Relaxed crystal structures

AuIn2 (P21/m), relaxed in r2SCAN:
{"group": "P2_1/m", "cell": {"a": 7.524, "b": 4.17, "c": 8.597, "beta": 90.59}, "sites": [["Au", "2e", 0.254, 0.25, 0.3656], ["Au", "2e", 0.7586, 0.25, 0.1319], ["In", "2e", 0.3668, 0.25, 0.0629], ["In", "2e", 0.4576, 0.25, 0.6623], ["In", "2e", 0.8646, 0.25, 0.4381], ["In", "2e", 0.9571, 0.25, 0.8382]]}

AuIn2 (I4/mcm), relaxed in r2SCAN:
{"group": "I4/mcm", "cell": {"a": 6.832, "c": 5.707}, "sites": [["Au", "4a", 0, 0, 0.25], ["In", "8h", 0.1536, 0.6536, 0]]}

AuIn2 (Cmce), relaxed in r2SCAN:
{"group": "Cmce", "cell": {"a": 12.458, "b": 6.609, "c": 6.651}, "sites": [["Au", "8d", 0.1213, 0, 0], ["In", "8e", 0.25, 0.2481, 0.25], ["In", "8f", 0, 0.345, 0.1557]]}

AuIn2 (R-3m), relaxed in r2SCAN:
{"group": "R-3m", "cell": {"a": 13.92, "c": 8.037}, "sites": [["Au", "18h", 0.1166, 0.8834, 0.2144], ["In", "18h", 0.8943, 0.1057, 0.1342], ["In", "18g", 0.2366, 0, 0.5]]}

AuIn2 (Fmm2), relaxed in r2SCAN:
{"group": "Fmm2", "cell": {"a": 9.504, "b": 16.555, "c": 11.344}, "sites": [["Au", "8d", 0.3123, 0, 0], ["Au", "8c", 0, 0.2175, 0.1374], ["Au", "8c", 0, 0.1338, 0.78], ["In", "16e", 0.177, 0.1478, -0.0234], ["In", "8d", 0.1816, 0, 0.7542], ["In", "8b", 0.25, 0.25, 0.2559], ["In", "8c", 0.5, 0.1315, 0.034], ["In", "8c", 0.5, 0.0864, 0.7767]]}

AuIn2 (R-3m), relaxed in PBE:
{"group": "R-3m", "cell": {"a": 14.198, "c": 8.105}, "sites": [["Au", "18h", 0.1158, 0.8842, 0.2138], ["In", "18h", 0.8942, 0.1058, 0.1365], ["In", "18g", 0.2399, 0, 0.5]]}

AuIn2 (P-3m1), relaxed in PBE:
{"group": "P-3m1", "cell": {"a": 4.621, "c": 8.964}, "sites": [["Au", "2d", "1/3", "2/3", 0.2141], ["In", "2d", "1/3", "2/3", 0.8867], ["In", "2c", 0, 0, 0.3368]]}

AuIn2 (I4/mmm), relaxed in r2SCAN:
{"group": "I4/mmm", "cell": {"a": 9.543, "c": 9.914}, "sites": [["Au", "4e", 0, 0, 0.3516], ["Au", "8i", 0.3365, 0, 0], ["In", "16m", 0.1649, 0.1649, 0.1675], ["In", "8j", 0.2376, 0.5, 0]]}

AuIn2 (C2/m), relaxed in PBE:
{"group": "C2/m", "cell": {"a": 10.011, "b": 4.167, "c": 8.144, "beta": 121.85}, "sites": [["Au", "4i", 0.1508, 0, 0.1868], ["In", "4i", 0.4107, 0, 0.1231], ["In", "4i", 0.1635, 0, 0.5593]]}

AuIn2 (Fmm2), relaxed in r2SCAN:
{"group": "Fmm2", "cell": {"a": 9.706, "b": 14.019, "c": 13.362}, "sites": [["Au", "8d", 0.3184, 0, 0], ["Au", "8c", 0, 0.1659, 0.1993], ["Au", "8c", 0, 0.1765, 0.8461], ["In", "16e", 0.1653, 0.1669, 0.02], ["In", "8d", 0.1487, 0, 0.8312], ["In", "8d", 0.1603, 0, 0.1772], ["In", "8b", 0.25, 0.25, 0.2549], ["In", "8c", 0.5, 0.1313, 0.9163]]}

AuIn2 (P63/mmc), relaxed in PBE:
{"group": "P6_3/mmc", "cell": {"a": 4.708, "c": 8.346}, "sites": [["Au", "2c", "1/3", "2/3", 0.25], ["In", "4f", "1/3", "2/3", 0.5827]]}

AuIn2 (P63/mmc), relaxed in r2SCAN:
{"group": "P6_3/mmc", "cell": {"a": 4.55, "c": 16.335}, "sites": [["Au", "2a", 0, 0, 0], ["Au", "2c", "1/3", "2/3", 0.25], ["In", "4e", 0, 0, 0.1666], ["In", "4f", "1/3", "2/3", 0.0672]]}

AuIn2 (R-3m), relaxed in r2SCAN:
{"group": "R-3m", "cell": {"a": 4.595, "c": 48.22}, "sites": [["Au", "6c", 0, 0, 0.3793], ["Au", "6c", 0, 0, 0.7942], ["In", "6c", 0, 0, 0.6795], ["In", "6c", 0, 0, 0.7371], ["In", "6c", 0, 0, 0.4388], ["In", "6c", 0, 0, 0.8528]]}

AuIn2 (P21/c), relaxed in PBE:
{"group": "P2_1/c", "cell": {"a": 7.82, "b": 6.179, "c": 7.586, "beta": 124.01}, "sites": [["Au", "4e", 0.2864, -0.0159, 0.3012], ["In", "4e", 0.3563, 0.4036, 0.2034], ["In", "4e", 0.1194, 0.6127, 0.3692]]}

AuIn2 (R-3m), relaxed in r2SCAN:
{"group": "R-3m", "cell": {"a": 4.58, "c": 36.773}, "sites": [["Au", "3a", 0, 0, 0], ["Au", "6c", 0, 0, 0.2268], ["In", "6c", 0, 0, 0.0745], ["In", "6c", 0, 0, 0.1498], ["In", "6c", 0, 0, 0.3048]]}
